Relaxed surfaces of LiCuNb2S4 (R-3m)

Miller indices refer to the conventional cell with roughly a = 3.4 Å, c = 41.5 Å. A slab's termination, or an adsorbate's site, needn't be the most stable one. Unless it was free, the lattice is the bulk crystal's, which may come from another functional.

A (01-12) slab (4 Cu, 4 Li, 8 Nb and 16 S atoms), relaxed in r2SCAN with the first 12 atoms held:
32
Lattice="3.3634 0 0 0 13.9723 0 0 0 26.3794" pbc="T T F"
S 0 3.653 11.45
Cu 0 5.772 11.747
Li 1.682 12.758 11.747
S 0 7.891 12.045
S 0 10.983 12.479
Nb 0 1.857 13.159
Nb 1.682 9.281 13.22
S 1.682 0.155 13.901
S 1.682 3.248 14.335
Cu 1.682 5.367 14.632
Li 0 12.353 14.632
S 1.682 7.486 14.929
Nb 0 2.706 7.707
S 1.682 0.941 8.029
S 1.682 4.214 8.625
Li 0 13.059 8.952
S 1.682 8.341 9.157
Cu 1.682 6.215 9.436
S 1.682 11.396 9.571
Nb 1.682 2.276 10.229
Nb 0 9.71 10.354
S 0 0.578 11.002
S 1.682 10.561 15.378
Nb 1.682 1.429 16.026
Nb 0 8.863 16.151
S 0 13.715 16.809
Cu 0 4.924 16.944
S 0 2.797 17.222
Li 1.682 12.052 17.427
S 0 6.925 17.755
S 0 10.198 18.351
Nb 1.682 8.433 18.673

A (11-26) slab (7 Cu, 7 Li, 14 Nb and 28 S atoms), relaxed in r2SCAN with the first 22 atoms held:
56
Lattice="5.8255 0 0 1.9418 14.2396 0 0 0 27.0706" pbc="T T F"
S 3.884 3.055 11.396
S 6.796 10.645 11.51
Cu 3.884 5.134 11.901
Li 4.855 12.254 11.901
S 2.913 13.863 12.292
S 3.884 7.213 12.407
Nb 4.855 1.16 12.666
Nb 5.826 8.71 12.77
S 0.971 2.657 13.03
S 3.884 10.247 13.144
Cu 0.971 4.737 13.535
Li 1.942 11.856 13.535
S 5.826 13.465 13.926
S 0.971 6.816 14.041
Nb 1.942 0.763 14.3
Nb 2.913 8.313 14.405
S 3.884 2.26 14.664
S 6.796 9.85 14.778
Cu 3.884 4.339 15.169
Li 4.855 11.459 15.169
S 2.913 13.068 15.56
S 3.884 6.418 15.675
S 3.822 0.807 7.341
Nb 2.052 2.219 8.068
S 3.808 3.87 8.103
Li 4.781 13.268 8.631
S 0.858 0.319 9.035
Cu 3.712 5.749 9.136
S 3.853 7.892 9.129
Nb 4.859 1.949 9.37
S 3.967 11.053 9.715
S 0.899 3.49 9.786
Nb 5.664 9.302 9.817
Li 2.15 12.569 10.356
S 3.889 0.016 10.665
Cu 1.418 5.359 10.734
S 1.055 7.483 10.86
Nb 1.91 1.548 10.996
Nb 2.871 9.1 11.105
Nb 4.896 0.373 15.966
Nb 5.857 7.925 16.075
S 0.887 1.99 16.211
Cu 6.35 4.114 16.337
S 3.878 9.457 16.406
Li 1.733 11.143 16.715
Nb 2.103 0.171 17.254
S 1.043 5.983 17.284
S 5.743 12.66 17.356
Nb 2.908 7.524 17.7
S 3.914 1.581 17.941
Cu 4.055 3.724 17.935
S 6.909 9.154 18.035
Li 4.929 10.445 18.439
S 3.959 5.604 18.968
Nb 5.715 7.255 19.002
S 3.945 8.666 19.73

A (02-27) slab (8 Cu, 8 Li, 16 Nb and 32 S atoms), relaxed in r2SCAN with the first 29 atoms held:
64
Lattice="3.3634 0 0 1.6817 28.4958 0 0 0 28.3218" pbc="T T F"
Nb 3.363 14.729 11.633
S 3.363 23.877 11.88
Cu 1.682 4.171 12.039
S 1.682 12.961 12.199
Nb 1.682 22.109 12.446
S 1.682 6.249 12.55
Li 3.363 11.122 12.747
S 1.682 15.994 12.943
Nb 1.682 0.134 13.047
S 1.682 9.282 13.295
Cu 1.682 18.072 13.454
S 1.682 26.862 13.613
Nb 3.363 7.514 13.86
S 1.682 20.15 13.964
Li 3.363 25.022 14.161
S 3.363 1.399 14.358
Nb 1.682 14.035 14.462
S 1.682 23.183 14.709
Cu 3.363 3.477 14.868
S 3.363 12.267 15.027
Nb 3.363 21.415 15.274
S 3.363 5.555 15.378
Li 1.682 10.427 15.575
S 3.363 15.299 15.772
Nb 1.682 27.935 15.876
S 3.363 8.587 16.123
Cu 3.363 17.377 16.282
S 3.363 26.167 16.442
Nb 1.682 6.819 16.689
Nb 1.682 1.646 7.719
S 1.682 28.342 7.697
Li 3.363 27.028 8.545
S 3.363 2.977 8.869
Nb 1.682 15.417 9.143
S 3.363 13.633 9.292
S 3.363 7.021 9.71
Cu 3.363 4.883 9.862
Li 1.682 11.709 9.995
Nb 3.363 0.843 10.18
S 3.363 16.818 10.209
S 3.363 10.002 10.455
S 3.363 27.52 10.772
Nb 1.682 8.242 11.052
S 3.363 20.88 11.108
Cu 3.363 18.736 11.194
S 1.682 2.07 11.548
Li 1.682 25.574 11.552
S 3.363 19.47 16.769
Li 1.682 24.418 17.01
Cu 1.682 2.817 17.118
S 1.682 0.674 17.206
Nb 3.363 13.32 17.271
S 3.363 22.484 17.533
S 1.682 11.567 17.882
S 1.682 4.733 18.11
Nb 1.682 20.725 18.133
Li 3.363 9.848 18.324
Cu 1.682 16.709 18.533
S 1.682 14.566 18.596
S 1.682 7.92 19.028
Nb 3.363 6.135 19.176
S 1.682 18.618 19.537
S 1.682 21.809 20.414
Nb 3.363 20.046 20.577

A (02-21) slab (8 Cu, 8 Li, 16 Nb and 32 S atoms), relaxed in r2SCAN with the first 25 atoms held:
64
Lattice="3.3634 0 0 -1.6817 27.6905 0 0 0 27.1671" pbc="T T F"
Cu 1.682 6.744 11.4
S 1.682 8.882 11.475
S 1.682 12.003 11.585
Nb 1.682 16.894 11.756
Li 1.682 27.486 12.128
Nb 0 10.388 12.5
S 0 15.279 12.671
S 0 18.4 12.781
Cu 0 20.538 12.856
S 0 22.676 12.931
S 0 25.797 13.04
Nb 1.682 2.998 13.212
Li 1.682 13.59 13.584
Nb 1.682 24.182 13.955
S 0 1.382 14.127
S 0 4.503 14.236
Cu 0 6.642 14.311
S 0 8.78 14.386
S 0 11.901 14.496
Nb 0 16.792 14.667
Li 0 27.384 15.039
Nb 1.682 10.286 15.411
S 1.682 15.177 15.582
S 1.682 18.298 15.692
Cu 1.682 20.436 15.767
Nb 1.682 3.267 7.712
Li 1.682 13.532 8.09
S 0 1.545 8.213
S 0 4.859 8.47
S 0 9.003 8.571
S 0 12.069 8.588
Cu 0 6.924 9.097
Nb 0 17.103 9.149
Li 0 27.493 9.316
Nb 1.682 10.491 9.606
S 1.682 15.371 9.641
S 1.682 18.671 9.94
S 1.682 22.823 10.014
S 1.682 25.905 10.104
Nb 0 3.101 10.268
Cu 1.682 20.743 10.54
Li 0 13.606 10.658
Nb 0 24.311 11.059
S 1.682 1.492 11.207
S 1.682 4.597 11.346
S 1.682 22.582 15.822
S 1.682 25.687 15.959
Nb 0 2.871 16.108
Cu 1.682 6.44 16.645
Li 0 13.691 16.823
Nb 0 24.081 16.902
S 1.682 1.277 17.06
S 1.682 4.357 17.156
S 1.682 8.521 17.216
S 1.682 11.812 17.451
Nb 1.682 16.685 17.595
Li 1.682 27.385 17.848
Nb 0 10.11 17.981
Cu 0 20.277 18.066
S 0 15.204 18.605
S 0 18.214 18.611
S 0 22.335 18.71
S 0 25.647 18.947
Nb 1.682 23.93 19.459

A (10-11) slab (8 Cu, 8 Li, 16 Nb and 32 S atoms), relaxed in r2SCAN with the first 26 atoms held:
64
Lattice="6.7267 0 0 -1.6817 13.8708 0 0 0 26.4025" pbc="T T F"
S 1.682 12.491 11.38
S 5.045 12.491 11.38
S 1.682 9.376 11.599
S 5.045 9.376 11.599
Cu 1.682 7.241 11.748
Cu 5.045 7.241 11.748
S 1.682 5.107 11.898
S 5.045 5.107 11.898
S 1.682 1.992 12.117
S 5.045 1.992 12.117
Nb 0 10.98 12.459
Nb 3.363 10.98 12.459
Li 0 0.408 13.201
Li 3.363 0.408 13.201
Nb 1.682 3.706 13.943
Nb 5.045 3.706 13.943
S 0 12.695 14.286
S 3.363 12.695 14.286
S 0 9.58 14.504
S 3.363 9.58 14.504
Cu 0 7.445 14.654
Cu 3.363 7.445 14.654
S 0 5.311 14.804
S 3.363 5.311 14.804
S 0 2.195 15.022
S 3.363 2.195 15.022
Li 5.046 13.574 7.635
S 0.013 12.219 8.401
S 3.347 12.252 8.417
Nb 1.955 3.426 8.457
Nb 4.773 3.423 8.459
S 3.36 9.245 8.621
S 0.001 9.173 8.7
S 0.003 1.834 8.875
S -0.001 4.985 8.873
S 3.36 1.635 9.198
S 3.365 5.194 9.184
Cu 0.005 7.109 9.245
Cu 3.37 7.299 9.478
Nb 5.045 10.796 9.548
Nb 1.68 10.797 9.552
Li 1.67 0.048 10.127
Li 5.065 0.07 10.138
Nb 0.002 3.5 11.021
Nb 3.362 3.506 11.005
Nb 1.68 11.186 15.381
Nb 5.047 11.181 15.397
Li 5.026 0.745 16.264
Li 1.694 0.768 16.275
Nb 0.001 3.889 16.851
Nb 3.364 3.891 16.854
Cu 5.039 7.388 16.925
Cu 1.676 7.578 17.157
S 5.043 9.492 17.219
S 5.048 13.051 17.204
S 1.683 9.701 17.529
S 1.679 12.853 17.527
S 1.681 5.513 17.702
S 5.048 5.442 17.782
Nb -0.274 11.26 17.946
Nb 3.636 11.263 17.943
S 5.061 2.435 17.985
S 1.669 2.468 18.001
Li 3.362 1.112 18.768

A (11-29) slab (7 Cu, 7 Li, 14 Nb and 28 S atoms), relaxed in r2SCAN with the first 21 atoms held:
56
Lattice="5.8255 0 0 -0.9709 14.7278 0 0 0 26.2851" pbc="T T F"
Nb 4.855 0.162 11.092
S 3.884 6.206 11.506
S 0.971 1.609 11.62
Li 4.855 11.271 11.563
Nb 0 7.653 12.033
S 2.913 12.827 12.13
Cu 0.971 3.619 12.353
S 3.884 9.14 12.575
Nb 0.971 14.314 12.672
S 0.971 5.63 13.086
Li 1.942 10.695 13.143
S 3.884 1.033 13.2
Nb 2.913 7.077 13.613
S 0 12.251 13.71
Cu 3.884 3.043 13.933
S 0.971 8.564 14.155
Nb 3.884 13.737 14.252
S 3.884 5.054 14.665
Li 4.855 10.119 14.723
S 0.971 0.457 14.78
Nb 0 6.501 15.193
S -0.039 14.599 7.344
Nb 4.988 1.188 8.229
S 3.894 7.219 8.263
S 0.927 2.82 8.447
Li 4.801 12.685 8.401
S 2.831 13.92 8.987
Nb -0.32 8.585 9.125
S 3.989 10.446 9.282
Nb 1.97 0.764 9.49
Cu 0.777 4.58 9.652
S 1.031 6.699 9.981
Li 2.109 11.788 10.047
S 3.843 2.226 10.113
Nb 2.948 8.208 10.38
S 0.029 13.412 10.552
Cu 4.169 4.152 10.982
S 1.04 9.708 10.957
Cu 0.556 2.546 15.272
S 2.852 11.642 15.285
S 3.86 7.989 15.727
Nb 0.998 13.146 15.917
S 1.003 4.447 16.199
Li 1.75 9.593 16.221
S 3.807 0.039 16.293
Cu 4.044 2.225 16.556
Nb 2.886 5.925 16.798
Cu 0.135 0.729 16.948
S -0.11 11.003 16.948
Nb 4.062 12.782 17.11
S 1.055 7.498 17.295
S 3.901 3.895 17.913
Li 4.921 8.764 17.851
Nb -0.149 5.521 18.058
S 0.075 13.951 18.191
S 3.925 6.877 18.929
